Relaxed crystal structures

Cu2CdSi3Se8 (C2), relaxed in r2SCAN:
{"group": "C2", "cell": {"a": 7.971, "b": 10.354, "c": 8.122, "beta": 90.62}, "sites": [["Cd", "2a", 0, 0, 0], ["Cu", "2a", 0, 0.4845, 0], ["Cu", "2b", 0, 0.0019, 0.5], ["Si", "2b", 0, 0.4973, 0.5], ["Si", "4c", 0.2302, 0.2459, 0.2554], ["Se", "4c", -0.0103, 0.1381, 0.267], ["Se", "4c", 0.2586, 0.845, 0.9893], ["Se", "4c", 0.4838, 0.1225, 0.2615], ["Se", "4c", 0.2549, 0.8733, 0.5046]]}

Cu2CdSi3Se8 (I-4), relaxed in r2SCAN:
{"group": "I-4", "cell": {"a": 8.044, "c": 20.638}, "sites": [["Cd", "2a", 0, 0, 0], ["Si", "2b", 0, 0, 0.5], ["Cd", "2c", 0, 0.5, 0.25], ["Si", "2d", 0, 0.5, 0.75], ["Cu", "4e", 0, 0, 0.2451], ["Cu", "4f", 0, 0.5, 0.0123], ["Si", "8g", 0.258, 0.2677, 0.1259], ["Se", "8g", 1.0076, 0.2555, 0.0785], ["Se", "8g", 0.4939, 0.2516, 0.0582], ["Se", "8g", 0.9957, 0.7728, 0.3185], ["Se", "8g", 0.4874, 0.7657, 0.3163]]}

Cu3Cd2In3Si4S16 (P-4), relaxed in r2SCAN:
{"group": "P-4", "cell": {"a": 5.673, "c": 19.562}, "sites": [["Cd", "1a", 0, 0, 0], ["Cd", "1c", 0.5, 0.5, 0], ["Cu", "2f", 0.5, 0.5, 0.2547], ["In", "2e", 0, 0, 0.2555], ["Cu", "1b", 0, 0, 0.5], ["In", "1d", 0.5, 0.5, 0.5], ["Si", "2g", 0, 0.5, 0.1324], ["Si", "2g", 0, 0.5, 0.6224], ["S", "4h", 0.2293, 0.2694, 0.0781], ["S", "4h", 0.7588, 0.2846, 0.1882], ["S", "4h", 0.7142, 0.7572, 0.322], ["S", "4h", 0.2574, 0.7854, 0.4331]]}

Cu3Mg2In3Si4S16 (P-4), relaxed in r2SCAN:
{"group": "P-4", "cell": {"a": 5.658, "c": 19.401}, "sites": [["Mg", "1a", 0, 0, 0], ["Mg", "1c", 0.5, 0.5, 0], ["Cu", "2f", 0.5, 0.5, 0.2517], ["In", "2e", 0, 0, 0.2527], ["Cu", "1b", 0, 0, 0.5], ["In", "1d", 0.5, 0.5, 0.5], ["Si", "2g", 0, 0.5, 0.1281], ["Si", "2g", 0, 0.5, 0.6238], ["S", "4h", 0.2266, 0.2722, 0.0713], ["S", "4h", 0.7583, 0.2843, 0.1846], ["S", "4h", 0.7145, 0.7567, 0.32], ["S", "4h", 0.2568, 0.785, 0.4322]]}

Cu3MgCdIn3Si4S16 (P-4), relaxed in r2SCAN:
{"group": "P-4", "cell": {"a": 5.663, "c": 19.489}, "sites": [["Mg", "1a", 0, 0, 0], ["Cd", "1c", 0.5, 0.5, 0], ["Cu", "2f", 0.5, 0.5, 0.2537], ["In", "2e", 0, 0, 0.2536], ["Cu", "1b", 0, 0, 0.5], ["In", "1d", 0.5, 0.5, 0.5], ["Si", "2g", 0, 0.5, 0.1304], ["Si", "2g", 0, 0.5, 0.6231], ["S", "4h", 0.2215, 0.2648, 0.0747], ["S", "4h", 0.7574, 0.2856, 0.1865], ["S", "4h", 0.7149, 0.7573, 0.321], ["S", "4h", 0.2571, 0.785, 0.4327]]}

Cu2HfSi2S6 (C2), relaxed in r2SCAN:
{"group": "C2", "cell": {"a": 6.24, "b": 10.813, "c": 6.784, "beta": 109.11}, "sites": [["Hf", "2a", 0, 0.3333, 0], ["Cu", "4c", 0.1279, 0.6658, 0.3505], ["Si", "4c", 0.0602, -0.0022, 0.1752], ["S", "4c", 0.2364, 0.1689, 0.2732], ["S", "4c", 0.7594, 0.9839, 0.2584], ["S", "4c", 0.2733, 0.8391, 0.2523]]}

Cu3MgCdIn3Si4S16 (Pc), relaxed in r2SCAN:
{"group": "Pn", "cell": {"a": 7.911, "b": 25.472, "c": 6.176, "beta": 90.03}, "sites": [["Mg", "2a", 0.7575, 0.0488, 0.508], ["Cd", "2a", 0.2443, 0.0479, 0.5089], ["Cu", "2a", 0.2556, 0.207, 0.0033], ["In", "2a", 0.7465, 0.2067, -0.0023], ["Cu", "2a", 0.7531, 0.2983, 0.505], ["In", "2a", 0.2469, 0.2988, 0.4983], ["Cu", "2a", 0.2538, 0.4547, 0.0047], ["In", "2a", 0.7468, 0.4546, -0.0016], ["Si", "2a", 0.501, 0.0833, 0.0105], ["Si", "2a", 0.0012, 0.1742, 0.4953], ["Si", "2a", 0.499, 0.3319, -0.0024], ["Si", "2a", -0.0013, 0.421, 0.4976], ["S", "2a", 0.5073, 0.088, 0.3533], ["S", "2a", 0.4858, 0.1607, 0.8737], ["S", "2a", 0.2724, 0.0455, 0.9184], ["S", "2a", 0.7321, 0.0494, 0.9035], ["S", "2a", 0.0155, 0.1733, 0.8416], ["S", "2a", -0.0049, 0.0973, 0.3605], ["S", "2a", 0.2324, 0.2059, 0.3742], ["S", "2a", 0.7707, 0.2114, 0.4021], ["S", "2a", 0.515, 0.3326, 0.3436], ["S", "2a", 0.4853, 0.41, 0.8711], ["S", "2a", 0.2693, 0.2946, 0.9026], ["S", "2a", 0.7298, 0.3, 0.8749], ["S", "2a", 0.0148, 0.4207, 0.8437], ["S", "2a", -0.0153, 0.3429, 0.3716], ["S", "2a", 0.2303, 0.4522, 0.3749], ["S", "2a", 0.7686, 0.458, 0.4029]]}
